Relaxed point defects in AgSiAlTe4 (I-4)

Each is one defect in a periodic cell, named by the atoms that it adds and removes. Nearby atoms may have rearranged, and its site needn't be the most stable one. Unless it was free, the lattice is the bulk crystal's, which may come from another functional.

One Te vacancy (Ag8Al8Si8Te31, charge +2), relaxed in r2SCAN+rVV10:
55
Lattice="-12.2044 0 0 0 -12.2044 0 -6.1022 -6.1022 11.4091" pbc="T T T"
Si -3.066 -9.144 0.044
Si -9.126 -3.077 0.02
Si -3.092 -3.128 0.018
Ag -5.982 -0.124 0.106
Te -1.794 -7.508 1.476
Te -4.302 -10.707 1.597
Te -7.846 -7.68 1.589
Te -10.427 -4.616 1.557
Te -4.441 -4.616 1.564
Te -1.777 -1.651 1.602
Te -7.854 -1.536 1.563
Al -6.03 -9.199 2.876
Al -12.151 -3.098 2.857
Al -6.165 -3.089 2.863
Al -13.099 -8.66 3.645
Te -10.668 -13.497 4.105
Te -13.723 -11.121 4.067
Te -7.64 -10.841 4.131
Te -4.648 -13.558 4.154
Te -10.824 -7.508 4.185
Te -4.596 -7.385 4.162
Te -13.676 -4.759 4.224
Te -7.652 -4.824 4.206
Ag -15.054 -9.13 5.489
Ag -9.12 -15.189 5.679
Ag -3.069 -15.237 5.689
Si -12.152 -12.26 5.735
Si -6.106 -12.157 5.67
Ag -9.183 -9.153 5.7
Si -6.123 -6.121 5.752
Si -12.133 -6.028 5.777
Te -4.717 -10.569 7.11
Te -13.519 -13.746 7.257
Te -7.359 -13.687 7.259
Te -10.878 -10.711 7.262
Te -7.437 -7.653 7.272
Te -13.476 -7.603 7.257
Te -4.799 -4.569 7.253
Te -10.812 -4.529 7.3
Al -15.217 -12.101 8.418
Al -15.283 -6.107 8.488
Al -9.144 -12.229 8.559
Al -9.085 -6.073 8.602
Te -16.689 -13.899 9.766
Te -10.618 -7.838 9.848
Te -13.625 -16.748 9.899
Te -7.583 -16.513 9.922
Te -10.663 -13.953 9.865
Te -13.723 -10.464 9.853
Te -7.647 -10.507 9.879
Te -16.704 -7.837 9.864
Si -14.782 -14.908 10.987
Ag -6.469 -6.474 11.098
Ag -18.214 -12.196 11.358
Ag -12.238 -12.235 11.364

One Te vacancy (Ag8Al8Si8Te31), relaxed in r2SCAN+rVV10:
55
Lattice="-12.2044 0 0 0 -12.2044 0 -6.1022 -6.1022 11.4091" pbc="T T T"
Si -9.36 -9.34 0.031
Si -3.08 -9.142 0.006
Si -3.053 -3.09 0.008
Si -9.238 -2.955 0.099
Ag -11.212 -10.944 0.562
Te -1.663 -1.559 1.437
Te -4.392 -10.682 1.537
Te -7.965 -7.798 1.523
Te -1.704 -7.664 1.531
Te -4.401 -4.653 1.498
Te -10.498 -4.585 1.564
Te -7.764 -1.553 1.601
Al -12.108 -9.31 2.55
Al -6.144 -9.201 2.834
Al -12.259 -3.086 2.841
Al -6.057 -3.115 2.862
Te -13.652 -10.903 4.037
Te -10.707 -13.535 4.086
Te -10.723 -7.547 4.054
Te -4.638 -7.459 4.13
Te -4.575 -13.552 4.164
Te -7.635 -10.892 4.185
Te -13.731 -4.821 4.182
Te -7.608 -4.807 4.164
Ag -3.034 -9.21 5.577
Si -12.192 -12.209 5.65
Si -6.123 -12.249 5.704
Ag -9.162 -9.136 5.7
Si -12.234 -6.234 5.672
Si -6.109 -6.134 5.719
Ag -15.244 -3.07 5.719
Ag -9.218 -3.088 5.653
Te -7.462 -13.779 7.229
Te -13.504 -13.705 7.233
Te -10.899 -10.705 7.227
Te -4.749 -10.711 7.201
Te -10.891 -4.703 7.223
Te -13.577 -7.717 7.251
Te -7.397 -7.659 7.278
Te -4.772 -4.622 7.252
Al -9.174 -12.235 8.526
Al -15.243 -12.202 8.553
Al -15.235 -6.116 8.577
Al -9.088 -6.126 8.614
Te -16.757 -13.93 9.837
Te -7.667 -10.504 9.833
Te -13.76 -16.559 9.867
Te -10.702 -13.94 9.853
Te -13.872 -10.379 9.897
Te -10.646 -7.84 9.868
Te -7.593 -16.652 10.059
Te -16.833 -7.35 10.307
Ag -12.356 -12.24 11.382
Ag -6.107 -12.211 11.355
Ag -12.228 -6.111 11.363

One Te vacancy (Ag8Al8Si8Te31, charge -2), loosely relaxed in r2SCAN+rVV10:
55
Lattice="-12.2044 0 0 0 -12.2044 0 -6.1022 -6.1022 11.4091" pbc="T T T"
Si -3.057 -9.137 0.003
Si -3.066 -3.087 0.014
Si -9.246 -2.949 0.075
Ag -11.068 -10.958 0.693
Te -1.68 -1.551 1.416
Te -4.41 -10.677 1.518
Te -7.939 -7.819 1.461
Te -4.426 -4.633 1.504
Te -1.769 -7.697 1.603
Te -10.51 -4.576 1.553
Te -7.771 -1.532 1.569
Al -12.214 -9.588 2.5
Al -6.135 -9.148 2.802
Al -12.266 -3.059 2.824
Al -6.095 -3.101 2.855
Te -10.874 -7.67 4.007
Te -10.765 -13.459 4.063
Te -4.627 -7.423 4.143
Te -7.63 -4.82 4.138
Te -4.614 -13.558 4.18
Te -13.863 -10.924 4.199
Te -7.624 -10.844 4.18
Te -13.712 -4.781 4.197
Si -12.188 -6.231 5.65
Ag -9.186 -2.987 5.557
Ag -15.251 -15.255 5.733
Si -12.279 -12.177 5.662
Si -6.139 -12.212 5.715
Ag -9.208 -9.096 5.674
Ag -3.101 -9.124 5.69
Si -6.12 -6.125 5.722
Te -10.754 -4.69 7.129
Te -7.459 -13.769 7.225
Te -10.899 -10.713 7.224
Te -13.511 -13.697 7.268
Te -4.803 -10.699 7.263
Te -13.557 -7.67 7.271
Te -7.409 -7.664 7.267
Te -4.771 -4.626 7.264
Al -9.183 -12.241 8.526
Al -15.278 -12.206 8.572
Al -15.188 -6.085 8.617
Al -9.067 -6.095 8.605
Te -13.578 -16.515 9.631
Te -10.691 -13.942 9.847
Te -16.681 -13.945 9.878
Te -7.676 -10.538 9.87
Te -13.868 -10.375 9.885
Te -10.633 -7.826 9.856
Te -7.574 -16.654 10.044
Te -16.816 -7.286 10.363
Si -15.308 -15.628 11.34
Ag -12.249 -6.068 11.303
Ag -6.138 -12.308 11.395
Ag -12.346 -12.25 11.384

One Te vacancy (Ag8Al8Si8Te31, charge -1, atomic moments summing to 0.5 μB), loosely relaxed in r2SCAN+rVV10:
55
Lattice="-12.2044 0 0 0 -12.2044 0 -6.1022 -6.1022 11.4091" pbc="T T T"
Si -3.063 -3.082 0.01
Si -9.24 -2.95 0.084
Ag -11.097 -10.98 0.673
Te -1.677 -1.545 1.426
Te -4.404 -10.679 1.524
Te -7.951 -7.805 1.487
Te -4.417 -4.637 1.498
Te -1.727 -7.696 1.562
Te -10.508 -4.575 1.554
Te -7.767 -1.543 1.584
Al -12.153 -9.465 2.528
Al -6.14 -9.171 2.815
Al -12.268 -3.067 2.826
Al -6.078 -3.105 2.863
Te -10.8 -7.607 4.028
Te -10.742 -13.489 4.064
Te -13.765 -10.908 4.132
Te -4.633 -7.437 4.133
Te -4.596 -13.55 4.175
Te -7.63 -10.862 4.183
Te -13.727 -4.798 4.183
Te -7.626 -4.81 4.155
Ag -3.078 -9.16 5.639
Ag -9.214 -3.029 5.602
Ag -15.251 -15.264 5.725
Si -12.24 -12.195 5.658
Si -6.136 -12.228 5.711
Ag -9.189 -9.112 5.688
Si -12.221 -6.234 5.653
Si -6.116 -6.128 5.717
Te -7.466 -13.775 7.225
Te -10.902 -10.705 7.223
Te -4.781 -10.705 7.236
Te -10.839 -4.698 7.167
Te -13.511 -13.704 7.252
Te -13.57 -7.693 7.258
Te -7.406 -7.657 7.271
Te -4.775 -4.622 7.257
Al -9.179 -12.233 8.523
Al -15.263 -12.205 8.561
Al -15.209 -6.093 8.593
Al -9.087 -6.109 8.602
Te -13.659 -16.531 9.743
Te -16.719 -13.94 9.851
Te -10.693 -13.933 9.852
Te -7.673 -10.521 9.857
Te -13.871 -10.375 9.888
Te -10.645 -7.836 9.856
Te -7.59 -16.656 10.035
Te -16.819 -7.309 10.335
Ag -12.236 -6.095 11.332
Si -15.377 -15.528 11.381
Si -9.169 -15.248 11.405
Ag -6.126 -12.267 11.375
Ag -12.352 -12.241 11.381

One Te vacancy (Ag8Al8Si8Te31, charge +1, atomic moments summing to 0.5 μB), loosely relaxed in r2SCAN+rVV10:
55
Lattice="-12.2044 0 0 0 -12.2044 0 -6.1022 -6.1022 11.4091" pbc="T T T"
Si -3.079 -9.146 0.041
Si -9.113 -3.073 0.021
Si -3.073 -3.104 0.017
Te -7.836 -7.705 1.504
Te -1.809 -7.507 1.477
Te -10.422 -4.615 1.548
Te -7.832 -1.519 1.542
Te -4.338 -10.708 1.574
Te -4.415 -4.582 1.573
Te -1.737 -1.626 1.585
Al -6.077 -9.159 2.823
Al -12.135 -3.093 2.849
Al -6.155 -3.066 2.861
Al -13.119 -8.635 3.661
Te -13.721 -11.11 4.048
Te -10.665 -13.489 4.103
Te -7.615 -10.831 4.141
Te -10.814 -7.511 4.148
Te -4.631 -13.551 4.157
Te -4.603 -7.395 4.155
Te -13.661 -4.751 4.227
Te -7.636 -4.817 4.185
Ag -15.066 -9.14 5.486
Ag -9.11 -15.19 5.659
Ag -3.069 -15.237 5.701
Si -12.162 -12.251 5.731
Si -6.09 -12.152 5.677
Ag -9.186 -9.148 5.69
Si -6.108 -6.11 5.743
Si -12.113 -6.044 5.762
Te -4.666 -10.615 7.137
Te -7.369 -13.681 7.243
Te -13.462 -7.62 7.231
Te -13.503 -13.751 7.258
Te -10.879 -10.702 7.257
Te -7.436 -7.643 7.256
Te -4.769 -4.597 7.266
Te -10.799 -4.536 7.286
Al -15.214 -12.175 8.516
Al -15.201 -6.09 8.533
Al -9.137 -12.22 8.551
Al -9.076 -6.07 8.599
Te -13.633 -16.604 9.797
Te -16.695 -13.929 9.817
Te -7.583 -16.499 9.913
Te -10.661 -13.939 9.857
Te -13.709 -10.467 9.864
Te -7.638 -10.499 9.88
Te -16.676 -7.822 9.86
Te -10.61 -7.814 9.865
Ag -6.406 -6.421 11.109
Si -15.198 -15.337 11.332
Ag -18.218 -12.216 11.347
Ag -12.197 -12.216 11.39
Ag -12.179 -6.128 11.397
